Relaxed crystal structures

PdAl3F12 (P-1), relaxed in r2SCAN:
{"group": "P-1", "cell": {"a": 4.839, "b": 4.856, "c": 9.127, "alpha": 88.48, "beta": 105.99, "gamma": 120.17}, "sites": [["Pd", "1a", 0, 0, 0], ["Al", "1g", 0, 0.5, 0.5], ["Al", "2i", 0.506, 0.7644, 0.2622], ["F", "2i", 0.148, 0.4266, 0.1417], ["F", "2i", 0.7513, 0.7593, 0.141], ["F", "2i", 0.4061, 0.0272, 0.1386], ["F", "2i", 0.8548, 0.1346, 0.3781], ["F", "2i", 0.259, 0.7417, 0.3836], ["F", "2i", 0.6554, 0.5361, 0.3821]]}

Al4RhF15 (R-3c), relaxed in r2SCAN:
{"group": "R-3c", "cell": {"a": 4.842, "c": 64.019}, "sites": [["Rh", "6b", 0, 0, 0], ["Al", "12c", 0, 0, 0.2986], ["Al", "12c", 0, 0, 0.4004], ["F", "36f", 0.9542, 0.6511, 0.0183], ["F", "36f", 0.4001, 0.0012, 0.0509], ["F", "18e", 0.4044, 0, 0.25]]}

Al4IrF15 (R-3c), relaxed in r2SCAN:
{"group": "R-3c", "cell": {"a": 4.842, "c": 64.454}, "sites": [["Ir", "6b", 0, 0, 0], ["Al", "12c", 0, 0, 0.2983], ["Al", "12c", 0, 0, 0.4005], ["F", "36f", 0.9555, 0.6494, 0.0187], ["F", "36f", 0.3994, 0.0012, 0.0512], ["F", "18e", 0.404, 0, 0.25]]}

Al4RhF15 (R32), relaxed in r2SCAN:
{"group": "R32", "cell": {"a": 4.85, "c": 63.927}, "sites": [["Rh", "6c", 0, 0, 0.3514], ["Al", "6c", 0, 0, 0.0527], ["Al", "6c", 0, 0, 0.2482], ["Al", "6c", 0, 0, 0.451], ["Al", "6c", 0, 0, 0.1503], ["F", "9d", 0.3418, 0, 0], ["F", "18f", 0.2914, 0.318, 0.0364], ["F", "18f", 0.7339, 0.6682, 0.069], ["F", "18f", 0.5935, 0.0004, 0.1014], ["F", "18f", 0.0747, 0.3334, 0.134], ["F", "9e", 0.5918, 0, 0.5]]}

Al4RhF15 (R-3), relaxed in r2SCAN:
{"group": "R-3", "cell": {"a": 4.854, "c": 63.825}, "sites": [["Al", "3a", 0, 0, 0], ["Rh", "6c", 0, 0, 0.2991], ["Al", "6c", 0, 0, 0.4023], ["Al", "6c", 0, 0, 0.1013], ["Al", "6c", 0, 0, 0.1993], ["Al", "3b", 0, 0, 0.5], ["F", "18f", 0.9771, 0.685, 0.0163], ["F", "18f", 0.3639, 0.9846, 0.0525], ["F", "18f", 0.2663, 0.3347, 0.0852], ["F", "18f", 0.7409, 0.667, 0.1177], ["F", "18f", 0.5914, 0.0001, 0.1503]]}
